Relaxed structures: CuSbSe

In CuSbSe, every Se atom was replaced by S or Te. Each began in the structure of CuSbSe, and the atoms and the lattice relaxed within its symmetry.

CuSbSe (Pnma), relaxed in PBEsol (our DFT code):
{"group": "Pnma", "cell": {"a": 12.265, "b": 4.09, "c": 5.786}, "sites": [["Cu", "4c", 0.1813, 0.25, 0.0594], ["Sb", "4c", 0.018, 0.25, 0.3327], ["Se", "4c", 0.1789, 0.75, 0.8458]]}

CuSbSe (Pnma), relaxed in HSE06 (our DFT code):
{"group": "Pnma", "cell": {"a": 12.335, "b": 4.151, "c": 5.906}, "sites": [["Cu", "4c", 0.1799, 0.25, 0.055], ["Sb", "4c", 0.0163, 0.25, 0.3379], ["Se", "4c", 0.1756, 0.75, 0.8371]]}

CuSbSe (Pnma), relaxed in HISS (our DFT code):
{"group": "Pnma", "cell": {"a": 12.306, "b": 4.132, "c": 5.886}, "sites": [["Cu", "4c", 0.179, 0.25, 0.0555], ["Sb", "4c", 0.0153, 0.25, 0.339], ["Se", "4c", 0.175, 0.75, 0.8349]]}

CuSbSe (Pnma), relaxed in BLYP (SIESTA):
{"group": "Pnma", "cell": {"a": 12.752, "b": 4.296, "c": 6.05}, "sites": [["Cu", "4c", 0.184, 0.25, 0.0667], ["Sb", "4c", 0.0171, 0.25, 0.3355], ["Se", "4c", 0.1767, 0.75, 0.8551]]}

CuSbS (Pnma), relaxed in PBEsol (our DFT code):
{"group": "Pnma", "cell": {"a": 11.892, "b": 3.96, "c": 5.564}, "sites": [["Cu", "4c", 0.1879, 0.25, 0.0351], ["S", "4c", 0.1828, 0.75, 0.8323], ["Sb", "4c", 0.0141, 0.25, 0.3192]]}

CuSbS (Pnma), relaxed in HSE06 (our DFT code):
{"group": "Pnma", "cell": {"a": 11.971, "b": 4.03, "c": 5.693}, "sites": [["Cu", "4c", 0.1866, 0.25, 0.0307], ["S", "4c", 0.1783, 0.75, 0.8227], ["Sb", "4c", 0.0133, 0.25, 0.3266]]}

CuSbS (Pnma), relaxed in HISS (our DFT code):
{"group": "Pnma", "cell": {"a": 11.944, "b": 4.018, "c": 5.675}, "sites": [["Cu", "4c", 0.1859, 0.25, 0.0312], ["S", "4c", 0.1773, 0.75, 0.8207], ["Sb", "4c", 0.0125, 0.25, 0.3283]]}

CuSbS (Pnma), relaxed in BLYP (SIESTA):
{"group": "Pnma", "cell": {"a": 12.431, "b": 4.139, "c": 5.844}, "sites": [["Cu", "4c", 0.192, 0.25, 0.0404], ["S", "4c", 0.1811, 0.75, 0.8389], ["Sb", "4c", 0.0131, 0.25, 0.3232]]}

CuSbTe (Pnma), relaxed in BLYP (SIESTA):
{"group": "Pnma", "cell": {"a": 13.32, "b": 4.514, "c": 6.308}, "sites": [["Cu", "4c", 0.1766, 0.25, 0.0929], ["Sb", "4c", 0.0193, 0.25, 0.3494], ["Te", "4c", 0.1738, 0.75, 0.8735]]}

CuSbS (Pnma), held on the lattice of CuSbSe, relaxed in r2SCAN (our DFT code):
{"group": "Pnma", "cell": {"a": 12.347, "b": 4.127, "c": 5.846}, "sites": [["Cu", "4c", 0.1898, 0.25, 0.0389], ["S", "4c", 0.1802, 0.75, 0.829], ["Sb", "4c", 0.0105, 0.25, 0.325]]}

CuSbS (Pnma), held on the lattice of CuSbSe, relaxed in PBEsol (our DFT code):
{"group": "Pnma", "cell": {"a": 12.265, "b": 4.09, "c": 5.786}, "sites": [["Cu", "4c", 0.19, 0.25, 0.0406], ["S", "4c", 0.1822, 0.75, 0.8347], ["Sb", "4c", 0.0107, 0.25, 0.3221]]}

CuSbS (Pnma), held on the lattice of CuSbSe, relaxed in HSE06 (our DFT code):
{"group": "Pnma", "cell": {"a": 12.338, "b": 4.15, "c": 5.906}, "sites": [["Cu", "4c", 0.1923, 0.25, 0.0179], ["S", "4c", 0.178, 0.75, 0.8135], ["Sb", "4c", 0.0102, 0.25, 0.3302]]}

CuSbS (Pnma), held on the lattice of CuSbSe, relaxed in HISS (our DFT code):
{"group": "Pnma", "cell": {"a": 12.309, "b": 4.132, "c": 5.886}, "sites": [["Cu", "4c", 0.1955, 0.25, 0.0056], ["S", "4c", 0.1778, 0.75, 0.8056], ["Sb", "4c", 0.0097, 0.25, 0.332]]}

CuSbS (Pnma), held on the lattice of CuSbSe, relaxed in BLYP (SIESTA):
{"group": "Pnma", "cell": {"a": 12.753, "b": 4.296, "c": 6.049}, "sites": [["Cu", "4c", 0.197, 0.25, 0.0316], ["S", "4c", 0.182, 0.75, 0.8321], ["Sb", "4c", 0.0099, 0.25, 0.327]]}
